Relaxed structures: Fm-3m PtIn2(111) on Fm-3m CaS(100)

7 cells of PtIn2(111) on 8 of CaS(100), with [1-21] along [011]; the film is strained by +2.8% and +1.7% in the plane and −2.4% along its normal. The learned potential PET-MAD placed the film on the substrate, for up to three pairs of terminations. DFT then relaxed up to 6 Å on each side of the interface, with the rest of the substrate held and the rest of the film rigid, and the same atoms of each slab alone.

The interface (56 Ca, 56 In, 28 Pt and 56 S atoms), relaxed in r2SCAN+rVV10:
196
Lattice="-8.0386 0 0 -4.0193 -16.0772 0 0 0 46.08" pbc="T T F"
S -10.045 -14.069 7.103
S -6.026 -14.069 7.103
S -10.045 -10.05 7.103
S -6.026 -10.05 7.103
S -6.026 -6.031 7.103
S -2.006 -6.031 7.103
S -6.026 -2.012 7.103
S -2.006 -2.012 7.103
Ca -8.035 -12.061 7.184
Ca -4.016 -12.061 7.184
Ca -8.035 -8.041 7.184
Ca -4.016 -8.041 7.184
Ca -8.035 -4.022 7.184
Ca -4.016 -4.022 7.184
Ca -8.035 -0.003 7.184
Ca -4.016 -0.003 7.184
Ca -10.046 -14.068 9.943
Ca -6.027 -14.068 9.943
Ca -10.046 -10.049 9.943
Ca -6.027 -10.049 9.943
Ca -6.027 -6.03 9.943
Ca -2.007 -6.03 9.943
Ca -6.027 -2.01 9.943
Ca -2.007 -2.01 9.943
S -8.038 -12.058 9.977
S -4.019 -12.058 9.977
S -8.038 -8.039 9.977
S -4.019 -8.039 9.977
S -8.038 -4.02 9.977
S -4.019 -4.02 9.977
S -4.019 -0.001 9.977
S 0 -0.001 9.977
S -10.048 -14.067 12.8
S -6.029 -14.067 12.8
Ca -8.039 -12.058 12.8
Ca -4.019 -12.058 12.8
S -10.048 -10.048 12.8
S -6.029 -10.048 12.8
Ca -8.039 -8.039 12.8
Ca -4.019 -8.039 12.8
S -6.029 -6.029 12.8
S -2.01 -6.029 12.8
Ca -8.039 -4.019 12.8
Ca -4.019 -4.019 12.8
S -6.029 -2.01 12.8
S -2.01 -2.01 12.8
Ca -4.019 0 12.8
Ca 0 0 12.8
Ca -10.048 -14.067 15.642
Ca -6.029 -14.067 15.642
S -8.039 -12.058 15.642
S -4.019 -12.058 15.642
Ca -10.048 -10.048 15.642
Ca -6.029 -10.048 15.642
S -8.039 -8.039 15.642
S -4.019 -8.039 15.642
Ca -6.029 -6.029 15.642
Ca -2.01 -6.029 15.642
S -8.039 -4.019 15.642
S -4.019 -4.019 15.642
Ca -6.029 -2.01 15.642
Ca -2.01 -2.01 15.642
S -4.019 0 15.642
S 0 0 15.642
S -10.048 -14.067 18.484
S -6.029 -14.067 18.484
Ca -8.039 -12.058 18.484
Ca -4.019 -12.058 18.484
S -10.048 -10.048 18.484
S -6.029 -10.048 18.484
Ca -8.039 -8.039 18.484
Ca -4.019 -8.039 18.484
S -6.029 -6.029 18.484
S -2.01 -6.029 18.484
Ca -8.039 -4.019 18.484
Ca -4.019 -4.019 18.484
S -6.029 -2.01 18.484
S -2.01 -2.01 18.484
Ca -4.019 0 18.484
Ca 0 0 18.484
S -12.051 -16.075 21.329
S -8.054 -16.067 21.333
Ca -10.047 -14.054 21.309
Ca -6.035 -14.079 21.331
S -8.041 -12.051 21.346
S -4.023 -12.061 21.346
Ca -6.027 -10.058 21.307
Ca -10.056 -10.033 21.33
S -8.03 -8.038 21.326
S -4.036 -8.045 21.331
Ca -6.022 -6.029 21.281
Ca -2.026 -6.022 21.321
S -8.028 -4.017 21.316
S -4.04 -4.017 21.322
Ca -6.022 -2.005 21.282
Ca -2.025 -2.013 21.323
S -10.051 -14.028 24.143
S -6.032 -10.078 24.14
Ca -8.056 -7.984 24.149
S -6.035 -6.029 24.095
S -2.03 -6.008 24.095
Ca -8.07 -4.019 24.129
S -6.035 -2.004 24.097
S -2.029 -2.028 24.101
Ca -8.047 -16.068 24.214
S -6.035 -14.122 24.162
Ca -4.027 -12.092 24.207
Ca -8.047 -12.013 24.203
S -10.056 -9.988 24.155
Ca -4.026 -8.039 24.212
Ca -4.021 -4.016 24.218
Ca -0.015 -0.051 24.154
In -5.902 -15.388 26.846
In -9.92 -13.265 26.789
In -5.902 -10.798 26.788
In -5.896 -6.258 26.752
In -5.895 -1.732 26.753
In -9.922 -8.668 26.851
In -1.879 -3.987 26.924
Pt -8.554 -15.54 27.495
Pt -4.534 -13.095 27.497
Pt -8.557 -10.966 27.496
Pt -4.534 -8.527 27.495
Pt -8.556 -6.327 27.495
Pt -4.533 -3.996 27.498
Pt -0.516 -1.651 27.496
In -11.233 -15.458 28.312
In -7.223 -13.194 28.329
In -3.201 -10.866 28.331
In -7.216 -8.6 28.311
In -3.204 -6.288 28.337
In -7.204 -3.99 28.305
In -3.205 -1.696 28.336
In -4.587 -13.177 30.25
In -8.609 -10.878 30.248
In -8.605 -6.285 30.232
In -0.565 -1.694 30.233
In -8.607 -15.471 30.258
In -4.587 -8.582 30.259
In -4.582 -3.987 30.264
Pt -11.278 -15.474 31.038
Pt -7.259 -13.163 31.047
Pt -3.242 -10.884 31.049
Pt -7.26 -8.575 31.037
Pt -7.256 -3.987 31.035
Pt -3.238 -6.286 31.056
Pt -3.236 -1.681 31.055
In -5.907 -15.473 31.915
In -9.926 -13.177 31.915
In -5.906 -10.88 31.915
In -9.926 -8.583 31.915
In -5.907 -6.286 31.915
In -1.887 -3.99 31.915
In -5.907 -1.693 31.915
In -11.275 -15.473 33.805
In -7.255 -13.176 33.805
In -3.236 -10.879 33.805
In -7.255 -8.583 33.805
In -3.236 -6.286 33.805
In -7.255 -3.989 33.805
In -3.236 -1.692 33.805
Pt -5.91 -15.473 34.659
Pt -9.929 -13.176 34.659
Pt -5.91 -10.879 34.659
Pt -9.929 -8.582 34.659
Pt -5.91 -6.286 34.659
Pt -1.891 -3.989 34.659
Pt -5.91 -1.692 34.659
In -8.583 -15.471 35.498
In -4.564 -13.175 35.498
In -8.583 -10.878 35.498
In -4.564 -8.581 35.498
In -8.583 -6.285 35.498
In -4.564 -3.988 35.498
In -0.544 -1.691 35.498
In -5.911 -15.475 37.402
In -9.931 -13.178 37.402
In -5.911 -10.882 37.402
In -9.931 -8.585 37.402
In -5.911 -6.288 37.402
In -1.892 -3.991 37.402
In -5.911 -1.695 37.402
Pt -8.586 -15.477 38.23
Pt -4.567 -13.18 38.23
Pt -8.586 -10.883 38.23
Pt -4.567 -8.587 38.23
Pt -8.586 -6.29 38.23
Pt -4.567 -3.993 38.23
Pt -0.548 -1.696 38.23
In -11.263 -15.475 38.986
In -7.244 -13.178 38.986
In -3.224 -10.882 38.986
In -7.244 -8.585 38.986
In -3.224 -6.288 38.986
In -7.244 -3.991 38.986
In -3.224 -1.695 38.986

The strained slab of Fm-3m PtIn2(111) alone (56 In and 28 Pt atoms), relaxed in r2SCAN+rVV10:
84
Lattice="-8.0386 0 0 -4.0193 -16.0772 0 0 0 25.6" pbc="T T F"
In -5.952 -15.469 6.684
In -9.971 -13.172 6.684
In -5.952 -10.875 6.684
In -9.971 -8.579 6.684
In -5.952 -6.282 6.684
In -1.933 -3.985 6.684
In -5.952 -1.688 6.684
Pt -8.636 -15.467 7.446
Pt -4.617 -13.17 7.446
Pt -8.636 -10.874 7.446
Pt -4.617 -8.577 7.446
Pt -8.636 -6.28 7.446
Pt -4.617 -3.983 7.446
Pt -0.598 -1.687 7.446
In -11.306 -15.464 8.253
In -7.287 -13.168 8.253
In -3.267 -10.871 8.253
In -7.287 -8.574 8.253
In -3.267 -6.277 8.253
In -7.287 -3.981 8.253
In -3.267 -1.684 8.253
In -8.636 -15.465 10.175
In -4.616 -13.169 10.175
In -8.636 -10.872 10.175
In -4.616 -8.575 10.175
In -8.636 -6.278 10.175
In -4.616 -3.982 10.175
In -0.597 -1.685 10.175
Pt -11.301 -15.464 10.986
Pt -7.281 -13.167 10.986
Pt -3.262 -10.871 10.986
Pt -7.281 -8.574 10.986
Pt -3.262 -6.277 10.986
Pt -7.281 -3.981 10.986
Pt -3.262 -1.684 10.986
In -5.936 -15.467 11.849
In -9.955 -13.171 11.849
In -5.936 -10.874 11.849
In -9.955 -8.577 11.849
In -5.936 -6.281 11.849
In -1.917 -3.984 11.849
In -5.936 -1.687 11.849
In -11.304 -15.467 13.738
In -7.285 -13.17 13.738
In -3.266 -10.874 13.738
In -7.285 -8.577 13.738
In -3.266 -6.28 13.738
In -7.285 -3.983 13.738
In -3.266 -1.687 13.738
Pt -5.939 -15.467 14.592
Pt -9.959 -13.17 14.592
Pt -5.939 -10.873 14.592
Pt -9.959 -8.576 14.592
Pt -5.939 -6.28 14.592
Pt -1.92 -3.983 14.592
Pt -5.939 -1.686 14.592
In -8.612 -15.466 15.432
In -4.593 -13.169 15.432
In -8.612 -10.872 15.432
In -4.593 -8.575 15.432
In -8.612 -6.279 15.432
In -4.593 -3.982 15.432
In -0.574 -1.685 15.432
In -5.941 -15.469 17.335
In -9.96 -13.173 17.335
In -5.941 -10.876 17.335
In -9.96 -8.579 17.335
In -5.941 -6.282 17.335
In -1.922 -3.986 17.335
In -5.941 -1.689 17.335
Pt -8.616 -15.471 18.163
Pt -4.597 -13.174 18.163
Pt -8.616 -10.878 18.163
Pt -4.597 -8.581 18.163
Pt -8.616 -6.284 18.163
Pt -4.597 -3.987 18.163
Pt -0.577 -1.691 18.163
In -11.292 -15.469 18.919
In -7.273 -13.172 18.919
In -3.254 -10.876 18.919
In -7.273 -8.579 18.919
In -3.254 -6.282 18.919
In -7.273 -3.986 18.919
In -3.254 -1.689 18.919
